Relaxed structures: Fm-3m Pt(111) on Fm-3m Ag(100)

6 cells of Pt(111) on 5 of Ag(100), with [10-1] along [011]; the film is strained by +3.7% and −0.2% in the plane and −2.2% along its normal. The learned potential PET-MAD placed the film on the substrate, for up to three pairs of terminations. DFT then relaxed up to 6 Å on each side of the interface, with the rest of the substrate held and the rest of the film rigid, and the same atoms of each slab alone.

The interface (Ag30Pt36), relaxed in r2SCAN+rVV10:
66
Lattice="2.8869 0 0 0 14.4344 0 0 0 38.4" pbc="T T F"
Ag 1.441 1.445 7.365
Ag 1.441 4.332 7.365
Ag 1.441 7.219 7.365
Ag 1.441 10.106 7.365
Ag 1.441 12.993 7.365
Ag 2.885 0 9.372
Ag 2.885 2.887 9.372
Ag 2.885 5.774 9.372
Ag 2.885 8.661 9.372
Ag 2.885 11.547 9.372
Ag 1.444 1.445 11.418
Ag 1.444 4.332 11.418
Ag 1.444 7.219 11.418
Ag 1.444 10.106 11.418
Ag 1.444 12.993 11.418
Ag 0.005 2.89 13.428
Ag 0.005 5.788 13.438
Ag 2.858 14.422 13.447
Ag 0.025 8.663 13.452
Ag 2.861 11.561 13.455
Ag 1.473 1.452 15.434
Ag 1.424 4.338 15.438
Ag 1.49 7.211 15.492
Ag 1.482 10.114 15.461
Ag 1.277 13.007 15.538
Ag 2.653 0.09 17.542
Ag 0.579 2.87 17.612
Ag 2.48 5.678 17.599
Ag 0.555 8.687 17.611
Ag 2.603 11.556 17.552
Pt 0.894 1.132 19.841
Pt 2.239 3.598 19.899
Pt 0.856 5.988 19.946
Pt 0.884 10.722 19.866
Pt 2.303 13.126 19.877
Pt 2.229 8.341 19.958
Pt 2.299 1.905 22.105
Pt 2.288 11.54 22.136
Pt 0.85 13.946 22.114
Pt 0.824 4.307 22.156
Pt 2.281 6.722 22.192
Pt 0.816 9.144 22.177
Pt 2.281 0.273 24.332
Pt 0.841 2.662 24.34
Pt 0.835 12.314 24.343
Pt 2.275 5.072 24.36
Pt 0.835 7.496 24.369
Pt 2.27 9.913 24.358
Pt 0.834 1.061 26.54
Pt 2.278 3.467 26.54
Pt 0.834 5.872 26.54
Pt 2.278 8.278 26.54
Pt 0.834 10.684 26.54
Pt 2.278 13.09 26.54
Pt 2.281 1.842 28.736
Pt 0.837 4.247 28.736
Pt 2.281 6.653 28.736
Pt 0.837 9.059 28.736
Pt 2.281 11.464 28.736
Pt 0.837 13.87 28.736
Pt 2.284 0.218 30.973
Pt 0.841 2.624 30.973
Pt 2.284 5.03 30.973
Pt 0.841 7.435 30.973
Pt 2.284 9.841 30.973
Pt 0.841 12.247 30.973

The strained slab of Fm-3m Pt(111) alone (Pt36), relaxed in r2SCAN+rVV10:
36
Lattice="2.8869 0 0 0 14.4344 0 0 0 25.6" pbc="T T F"
Pt 0.841 1.154 7.292
Pt 2.284 3.56 7.292
Pt 0.84 5.965 7.291
Pt 2.284 8.371 7.291
Pt 0.841 10.777 7.291
Pt 2.284 13.183 7.291
Pt 2.282 1.907 9.528
Pt 0.838 4.313 9.528
Pt 2.281 6.718 9.528
Pt 0.838 9.124 9.528
Pt 2.282 11.53 9.527
Pt 0.839 13.936 9.528
Pt 2.28 0.267 11.71
Pt 0.837 2.673 11.71
Pt 2.28 5.079 11.71
Pt 0.836 7.484 11.71
Pt 2.28 9.89 11.71
Pt 0.837 12.296 11.71
Pt 0.837 1.052 13.899
Pt 2.28 3.458 13.899
Pt 0.837 5.864 13.899
Pt 2.28 8.27 13.899
Pt 0.837 10.675 13.899
Pt 2.28 13.081 13.899
Pt 2.283 1.833 16.094
Pt 0.84 4.239 16.094
Pt 2.283 6.644 16.094
Pt 0.84 9.05 16.094
Pt 2.283 11.456 16.094
Pt 0.84 13.862 16.094
Pt 2.287 0.21 18.331
Pt 0.843 2.615 18.331
Pt 2.287 5.021 18.331
Pt 0.843 7.427 18.331
Pt 2.287 9.832 18.331
Pt 0.843 12.238 18.331
